Relaxed surfaces of Ag5CuV2O8 (P1)

Miller indices refer to the conventional cell with roughly a = 5.5 Å, b = 5.0 Å, c = 10.2 Å, alpha = 90.0°, beta = 113.5°, gamma = 63.3°. A slab's termination, or an adsorbate's site, needn't be the most stable one. Unless it was free, the lattice is the bulk crystal's, which may come from another functional.

A (011) slab (15 Ag, 3 Cu, 24 O and 6 V atoms), relaxed in r2SCAN with the first 19 atoms held:
48
Lattice="5.5017 0 0 -0.6876 9.3728 0 0 0 27.2455" pbc="T T F"
O -0.143 8.87 11.335
Ag 1.356 5.272 11.362
O 2.784 1.262 11.582
O 3.233 4.074 11.874
Cu 2.043 8.842 12.165
V 3.474 2.513 12.572
O 5.163 2.168 12.715
O 2.08 7.114 12.879
Ag 4.211 5.718 13.044
Ag 4.69 9.318 13.536
Ag 0.615 3.709 13.843
O 2.745 2.551 14.126
O -0.36 7.159 14.429
V 1.35 6.857 14.451
Ag 2.701 0.49 14.774
O 1.65 5.236 14.958
O 2.083 7.844 15.636
Ag 3.582 4.246 15.664
O 5.01 0.236 15.884
O 0.659 2.213 7.378
O 1.365 4.975 7.601
Cu 0.67 0.546 8.047
V 1.441 3.443 8.294
O 3.101 2.964 8.537
O 0.016 8.185 8.603
Ag 2.03 6.63 8.731
Ag 3.467 0.932 9.125
Ag 4.042 4.647 9.48
O 0.655 3.59 9.865
O 2.96 8.231 9.927
V 4.678 7.899 10.088
Ag 0.563 1.548 10.523
O 4.913 6.284 10.628
O -0.081 2.984 16.251
Cu 4.196 7.791 16.429
V 0.119 1.44 16.952
Ag 0.897 4.865 17.149
O 1.808 1.082 17.239
O 4.207 6.074 17.211
Ag 1.236 8.304 17.871
Ag 2.659 2.732 18.271
O 4.785 1.475 18.491
O 1.73 6.313 18.61
V 3.408 5.923 18.78
Ag 4.083 8.84 19.087
Ag 0.188 3.509 19.412
O 3.573 4.279 19.359
O 4.115 6.944 19.905

A (011) slab (15 Ag, 3 Cu, 24 O and 6 V atoms), relaxed in r2SCAN with the first 18 atoms held:
48
Lattice="5.5017 0 0 -0.6876 9.3728 0 0 0 27.4378" pbc="T T F"
Ag 3.582 4.246 11.582
O 2.083 7.844 11.554
O 5.01 0.236 11.802
O -0.044 3.048 12.094
Cu 4.268 7.817 12.385
V 0.198 1.487 12.792
O 1.887 1.142 12.935
O 4.306 6.089 13.099
Ag 0.935 4.692 13.263
Ag 1.413 8.293 13.756
Ag 2.841 2.683 14.062
O 4.971 1.525 14.345
O 1.865 6.133 14.648
V 3.575 5.831 14.671
Ag 4.238 8.837 14.994
O 3.876 4.21 15.177
Ag 0.305 3.22 15.884
O 4.308 6.819 15.856
O 2.821 1.191 7.536
O 3.535 4.003 7.669
Ag 1.527 5.028 7.771
Cu 2.166 8.902 8.245
V 3.622 2.419 8.416
O 5.269 1.94 8.641
O 2.242 7.148 8.759
Ag 4.413 5.595 8.866
Ag -0.514 9.309 9.388
Ag 0.658 3.499 9.878
O 2.884 2.588 9.973
O -0.291 7.206 10.125
V 1.424 6.884 10.315
Ag 2.813 0.558 10.77
O 1.671 5.262 10.804
O 1.062 8.551 16.048
O 2.184 1.936 16.414
Cu 0.934 6.752 16.619
V 2.378 0.387 17.138
O 0.932 5.028 17.308
O 4.066 0.001 17.399
Ag 2.987 3.617 17.621
Ag 3.469 7.266 18.131
Ag 4.988 1.66 18.378
O 1.53 0.367 18.612
O 3.919 5.244 18.703
V 0.109 4.856 18.895
Ag 0.805 7.786 19.292
O 0.318 3.26 19.382
O 0.805 5.89 20.032

A (11-1) slab (15 Ag, 3 Cu, 24 O and 6 V atoms), relaxed in r2SCAN with the first 19 atoms held:
48
Lattice="5.5037 0 0 -0.8911 9.4736 0 0 0 27.1886" pbc="T T F"
O 0.825 5.617 11.373
Ag 4.506 9.408 11.4
O 3.961 3.745 11.534
O 3.398 1.009 12.16
Ag 3.935 5.881 12.216
V 3.268 2.661 12.686
O 1.627 3.127 12.875
O 3.675 7.906 13.048
Cu 1.685 9.082 13.118
Ag 1.238 5.418 13.609
Ag 0.709 1.512 13.98
O 4.097 2.774 14.2
O 0.827 7.809 14.187
V 4.619 8.016 14.501
Ag 4.071 4.796 14.883
O 5.204 0.041 15.262
O 4.1 6.818 15.628
Ag 3.168 1.136 15.654
O 1.732 4.946 15.789
O 0.622 2.606 7.4
Ag 0.512 4.596 8.022
O 4.442 9.38 8
V 5.348 1.558 8.477
O 3.745 2.173 8.746
O 0.311 6.574 8.78
Cu 3.873 7.913 8.921
Ag 3.278 4.257 9.215
Ag 2.834 0.413 9.667
O 3.028 6.468 9.774
O 0.724 1.555 10.011
V 1.311 6.753 10.157
Ag 0.751 3.578 10.655
O 1.063 8.276 10.885
O 1.093 2.286 16.446
Ag 1.813 7.15 16.378
V 1.078 3.929 16.999
Cu 0.34 0.72 17.216
O 1.556 9.153 17.31
O 4.984 4.499 17.387
Ag 4.803 6.717 17.895
O 4.224 8.847 18.32
Ag 4.136 2.757 18.39
O 2.032 3.997 18.465
V 2.54 9.127 18.752
Ag 2.044 5.998 19.044
Ag 1.109 1.865 19.39
O 3.252 1.174 19.559
O 2.008 7.903 19.784

A (10-2) slab (30 Ag, 6 Cu, 48 O and 12 V atoms), relaxed in r2SCAN with the first 36 atoms held:
96
Lattice="9.9015 0 0 -0.222 10.5345 0 0 0 27.32" pbc="T T F"
Ag 4.704 5.715 11.428
Ag 9.655 5.715 11.428
Ag 2.377 0.251 11.533
Ag 7.328 0.251 11.533
O 1.18 7.461 12.193
O 6.13 7.461 12.193
O 1.016 2.112 12.32
O 5.966 2.112 12.32
Ag -0.144 9.139 12.731
Ag 4.807 9.139 12.731
Ag 1.987 3.987 12.783
Ag 6.937 3.987 12.783
O 3.914 0.491 13.206
O 8.865 0.491 13.206
O 3.185 5.776 13.212
O 8.136 5.776 13.212
V 2.03 6.966 13.624
V 6.981 6.966 13.624
V 0.001 1.791 13.668
V 4.952 1.791 13.668
O 4.041 3.201 14.121
O 8.992 3.201 14.121
O 2.941 8.29 14.25
O 7.892 8.29 14.25
Cu -0.056 4.838 14.502
Cu 4.895 4.838 14.502
Ag 1.824 10.097 14.607
Ag 6.774 10.097 14.607
O 0.939 6.38 14.864
O 5.89 6.38 14.864
O 0.956 1.347 15.039
O 5.907 1.347 15.039
Ag 2.227 3.253 15.681
Ag 7.178 3.253 15.681
Ag 4.628 8.323 15.787
Ag 9.579 8.323 15.787
Ag 9.784 3.44 7.896
O 8.174 4.794 7.897
O 3.5 4.711 8.059
O 3.62 9.857 8.071
O 8.504 10.042 8.136
Ag 2.608 0.951 8.518
Ag 4.457 6.501 8.511
Ag 9.287 6.527 8.489
Ag 7.478 1.156 8.568
O 1.643 2.828 8.849
O 6.383 2.956 9.016
O 0.576 8.193 8.998
O 5.625 8.167 9.042
V 2.538 4.268 9.346
V 7.348 4.298 9.365
V 4.477 9.378 9.434
V 9.39 9.442 9.438
O 1.519 5.606 9.822
O 6.452 5.658 9.93
O 0.656 0.202 10.116
O 5.603 0.179 10.091
Cu 2.28 7.322 10.188
Cu 7.231 7.378 10.246
Ag 4.529 2.044 10.321
Ag 9.469 2.047 10.396
O 8.409 3.891 10.699
O 3.364 8.785 10.686
O 8.314 8.846 10.717
O 3.461 3.858 10.764
O 3.705 4.913 16.52
O 8.628 4.885 16.639
O 3.128 10.051 16.713
O 8.124 10.077 16.705
Ag 4.346 1.476 16.797
Ag 9.338 1.528 16.803
Ag 2.343 6.642 16.835
Ag 7.201 6.508 17.026
O 5.684 3.183 17.497
O 6.089 8.391 17.541
O 0.767 3.261 17.622
O 1.116 8.397 17.579
V 4.551 4.391 17.949
V 7.089 9.711 18.016
V 9.397 4.341 18.088
V 2.146 9.69 18.063
O 6.305 0.556 18.439
O 1.465 0.589 18.572
Cu 7.241 2.138 18.608
O 5.397 5.699 18.626
Cu 2.36 2.229 18.655
Ag 4.267 7.464 18.903
O 0.15 5.676 18.983
Ag 9.089 7.546 19.009
O 8.319 3.493 19.123
O 3.432 3.67 19.127
Ag 2.268 5.585 19.438
O 3.143 9.194 19.386
O 8.024 9.318 19.409
Ag 4.351 0.802 19.527
Ag 9.332 0.836 19.492

A (11-2) slab (40 Ag, 8 Cu, 64 O and 16 V atoms), relaxed in r2SCAN with the first 48 atoms held:
128
Lattice="11.0075 0 0 2.3839 11.4914 0 0 0 28.6851" pbc="T T F"
O 4.102 10.954 12.251
O 9.606 10.954 12.251
V 2.39 11.263 12.466
V 7.894 11.263 12.466
O 5.204 1.446 12.618
O 10.708 1.446 12.618
Ag 3.168 2.608 12.577
Ag 8.672 2.608 12.577
Ag 4.513 8.519 12.6
Ag 10.017 8.519 12.6
V 6.543 5.616 12.763
V 12.047 5.616 12.763
O 4.902 6.119 12.766
O 10.405 6.119 12.766
O 1.169 3.887 12.886
O 6.673 3.887 12.886
Ag 1.842 8.413 14.013
Ag 7.346 8.413 14.013
O 7.375 10.568 13.957
O 12.879 10.568 13.957
O 1.868 6.282 14.127
O 7.372 6.282 14.127
Cu 5.851 2.941 14.295
Cu 11.355 2.941 14.295
Ag 3.984 5.028 14.39
Ag 9.488 5.028 14.39
Ag 4.981 11.125 14.641
Ag 10.485 11.125 14.641
O 2.337 1.822 14.665
O 7.841 1.822 14.665
O 5.007 8.888 14.799
O 10.511 8.888 14.799
O 4.993 2.154 15.758
O 10.497 2.154 15.758
V 3.282 2.463 15.974
V 8.785 2.463 15.974
O 2.975 4.137 16.125
O 8.479 4.137 16.125
Ag 6.443 5.299 16.085
Ag 11.947 5.299 16.085
Ag 7.788 11.21 16.107
Ag 13.292 11.21 16.107
V 4.314 8.307 16.271
V 9.818 8.307 16.271
O 2.673 8.81 16.273
O 8.177 8.81 16.273
O 4.444 6.578 16.394
O 9.948 6.578 16.394
O 8.953 7.279 7.496
Ag 9.463 5.324 7.639
O 3.641 7.493 7.639
Ag 3.817 5.414 7.726
O 9.654 3.294 7.826
O 4.022 3.367 7.802
Cu 1.93 7.936 7.973
O 11.328 8.669 8.071
O 8.856 9.888 8.364
Ag 11.367 10.757 8.496
V 9.611 8.411 8.561
O 4.786 9.925 8.609
Ag 7.1 11.019 8.736
O 6.277 7.617 8.831
V 4.72 8.261 8.881
Ag 6.635 5.512 9.006
O 7.173 3.444 9.131
Ag 12.106 5.591 9.062
V 3.251 2.858 9.211
V 8.804 2.889 9.218
O 1.614 3.404 9.187
O 3.335 1.117 9.382
O 8.853 1.136 9.429
Ag 2.999 10.89 9.423
O 9.568 7.944 10.242
Ag 9.536 5.758 10.488
O 4.049 7.97 10.45
O 4.055 3.537 10.605
O 9.574 3.584 10.613
Ag 4.015 5.712 10.574
Ag 0.688 2.358 10.848
Ag 6.195 2.44 10.848
Cu 2.642 0.298 10.887
Cu 8.075 0.354 10.907
Ag 7.216 8.408 11.095
Ag 12.623 8.379 11.082
O 12.48 10.571 11.139
O 6.919 10.591 11.218
O 1.706 6.196 11.272
O 7.286 6.182 11.337
O 2.852 1.744 17.469
O 8.256 1.784 17.452
O 5.213 8.982 17.586
O 10.629 8.996 17.624
Ag 5.266 11.102 17.578
Ag 7.174 7.526 17.72
Ag 10.687 11.128 17.651
Cu 3.53 5.676 17.789
Cu 9.09 5.652 17.808
Ag 0.516 2.352 18.049
Ag 1.658 7.74 17.97
Ag 5.976 2.424 18.08
O 10.977 4.472 18.12
O 0.582 0.136 18.175
O 5.919 0.159 18.3
O 5.529 4.584 18.294
O 2.627 4.868 19.21
O 8.154 4.949 19.255
V 11.891 5.103 19.482
Ag 9.534 7.977 19.533
Ag 9.02 2.575 19.568
Ag 3.387 2.767 19.616
V 6.464 5.241 19.586
O 11.448 6.743 19.593
Ag 3.965 8.031 19.649
O 2.309 9.375 19.738
V 13.296 11.09 19.698
O 9.375 0.275 19.774
O 5.872 6.934 19.757
V 7.971 11.404 19.976
Cu 6.865 8.379 20.149
O 4.096 0.732 20.292
O 8.046 9.668 20.37
Ag 5.14 10.431 20.49
O 6.791 0.577 20.937
Ag 0.74 2.251 20.934
O 11.43 4.279 20.886
O 0.926 0.185 20.997
Ag 6.487 2.57 21
O 6.074 4.547 21.058
